Relaxed surfaces of C4CsSeBi2 (P2/m)

Miller indices refer to the conventional cell with roughly a = 4.9 Å, b = 4.3 Å, c = 18.1 Å, beta = 90.5°. A slab's termination, or an adsorbate's site, needn't be the most stable one. Unless it was free, the lattice is the bulk crystal's, which may come from another functional.

A (001) slab (4 Bi, 8 C, 2 Cs and 2 Se atoms), relaxed in r2SCAN+rVV10 with the first 3 atoms held:
16
Lattice="4.3084 0 0 0 4.9348 0 0 0 30.7624" pbc="T T F"
Se 2.154 2.449 12.623
Bi 2.154 2.077 15.201
Bi 0 4.853 15.535
C 1.436 0.094 8.143
C 2.872 0.094 8.143
C 0.718 1.328 8.146
C 3.59 1.328 8.146
C 1.437 2.561 8.15
C 2.872 2.561 8.15
C 0.718 3.794 8.143
C 3.59 3.794 8.143
Cs 0 4.915 11.424
Bi 0 0.33 18.495
Bi 2.154 3.118 18.836
Se 2.154 2.784 21.452
Cs 0 0.321 22.46

A (110) slab (16 Bi, 32 C, 8 Cs and 8 Se atoms), relaxed in r2SCAN+rVV10 with the first 19 atoms held:
64
Lattice="6.5509 0 0 0.1804 17.6508 0 0 0 29.4096" pbc="T T F"
C 5.606 0.01 12.837
C 0.458 0.013 13.108
C 3.259 0.016 13.646
C 4.662 0.019 13.918
C 0.914 0.024 14.459
C 2.314 0.026 14.729
Bi 0.148 7.036 14.681
Se 0.428 4.461 14.948
Bi 3.656 7.372 14.881
Cs 3.701 3.297 14.956
Cs 3.915 14.412 15.044
Bi 3.959 10.337 15.119
Se 0.637 13.248 15.052
C 5.12 0.032 15.271
Bi 0.916 10.672 15.319
C 6.521 0.034 15.541
C 2.772 0.039 16.082
C 4.175 0.042 16.354
C 0.426 0.045 16.892
Cs 3.054 3.008 7.976
Se 6.376 4.474 8.088
Cs 3.441 14.71 8.085
Bi 6.372 7.035 8.239
Se 0.207 13.275 8.226
Bi 3.322 7.472 8.461
Bi 3.613 10.419 8.546
Bi 0.482 10.778 8.764
C 4.273 0.098 8.929
C 5.487 0.078 9.194
C 1.817 0.084 9.554
C 3.176 0.073 9.855
C 6.105 0.039 10.449
C 0.955 0.042 10.673
C 3.719 0.034 11.219
Bi 0.179 7.41 11.347
Se 3.418 4.346 11.378
C 5.127 0.021 11.491
Cs 0.144 3.276 11.506
Bi 3.275 6.93 11.488
Se 3.703 13.404 11.5
Bi 3.845 10.816 11.599
Cs 0.427 14.442 11.61
Bi 0.411 10.357 11.827
C 1.401 0.022 12.035
C 2.797 0.021 12.298
C 1.835 0.067 17.151
C 4.644 0.114 17.693
Bi 0.34 7.283 17.786
Bi 3.423 6.81 17.949
C 6.04 0.129 17.956
Bi 4.07 10.66 18.187
Bi 0.618 10.18 18.345
Se 3.513 4.276 18.396
Se 3.939 13.222 18.435
C 2.316 0.179 18.493
Cs 0.661 14.465 18.684
C 3.722 0.225 18.767
C 6.489 0.295 19.302
C 1.343 0.315 19.536
Cs 0.232 3.582 19.853
C 4.265 0.446 20.114
C 5.63 0.537 20.395
C 1.941 0.53 20.784
C 3.164 0.582 20.987

A (100) slab (24 Bi, 48 C, 12 Cs and 12 Se atoms), relaxed in r2SCAN+rVV10 with the first 44 atoms held:
96
Lattice="4.3084 0 0 0 35.3034 0 0 0 31.1829" pbc="T T F"
Bi 2.154 10.614 12.639
Bi 2.154 28.266 12.639
Se 2.154 13.186 13.045
Se 2.154 30.838 13.045
C 1.436 17.618 13.124
C 2.872 17.618 13.124
C 1.436 35.27 13.124
C 2.872 35.27 13.124
Se 2.154 4.398 13.203
Se 2.154 22.05 13.203
Bi 2.154 6.971 13.61
Bi 2.154 24.622 13.61
C 0.719 17.602 14.356
C 3.59 17.602 14.356
C 0.719 35.254 14.356
C 3.59 35.254 14.356
Bi 0 10.243 15.41
Bi 0 27.894 15.41
Cs 0 14.317 15.525
Cs 0 31.969 15.525
C 1.437 17.585 15.591
C 2.872 17.585 15.591
C 1.437 35.236 15.591
C 2.872 35.236 15.591
Cs 0 3.201 15.658
Cs 0 20.853 15.658
Bi 0 7.275 15.773
Bi 0 24.927 15.773
C 0.719 17.567 16.827
C 3.59 17.567 16.827
C 0.719 35.219 16.827
C 3.59 35.219 16.827
Bi 2.154 10.547 17.573
Bi 2.154 28.199 17.573
Se 2.154 13.119 17.98
Se 2.154 30.771 17.98
Se 2.154 4.331 18.138
C 1.436 17.551 18.059
C 2.872 17.551 18.059
Se 2.154 21.983 18.138
C 1.436 35.203 18.059
C 2.872 35.203 18.059
Bi 2.154 6.904 18.544
Bi 2.154 24.555 18.544
Se 2.154 22.339 8.046
Se 2.154 4.651 8.077
C 1.528 34.882 8.312
C 2.78 34.882 8.312
Bi 2.154 7.131 8.604
Bi 2.154 24.806 8.609
C 0.702 35.033 9.44
C 3.607 35.033 9.44
C 0.634 17.463 9.51
C 3.675 17.463 9.51
Cs 0 20.905 10.448
Cs 0 3.278 10.494
Bi 0 10.31 10.485
Cs 0 14.232 10.521
Bi 0 27.945 10.485
Cs 0 31.803 10.497
C 1.45 17.531 10.661
C 2.859 17.531 10.661
C 1.439 35.149 10.67
C 2.869 35.149 10.67
Bi 0 7.361 10.82
Bi 0 25 10.83
C 0.716 17.585 11.894
C 3.592 17.585 11.894
C 0.715 35.227 11.9
C 3.593 35.227 11.9
C 0.715 17.594 19.283
C 3.593 17.594 19.283
C 0.716 35.236 19.289
C 3.592 35.236 19.289
Bi 0 10.156 20.363
Bi 0 27.821 20.353
C 1.439 17.672 20.513
C 2.869 17.672 20.513
C 1.45 35.29 20.521
C 2.859 35.29 20.521
Cs 0 3.286 20.662
Bi 0 7.208 20.698
Cs 0 14.24 20.689
Cs 0 21.018 20.686
Bi 0 24.876 20.698
Cs 0 31.916 20.735
C 0.634 0.054 21.673
C 3.675 0.054 21.673
C 0.702 17.788 21.743
C 3.607 17.788 21.743
Bi 2.154 10.387 22.579
Bi 2.154 28.015 22.574
C 1.528 17.939 22.871
C 2.78 17.939 22.871
Se 2.154 12.866 23.106
Se 2.154 30.482 23.137
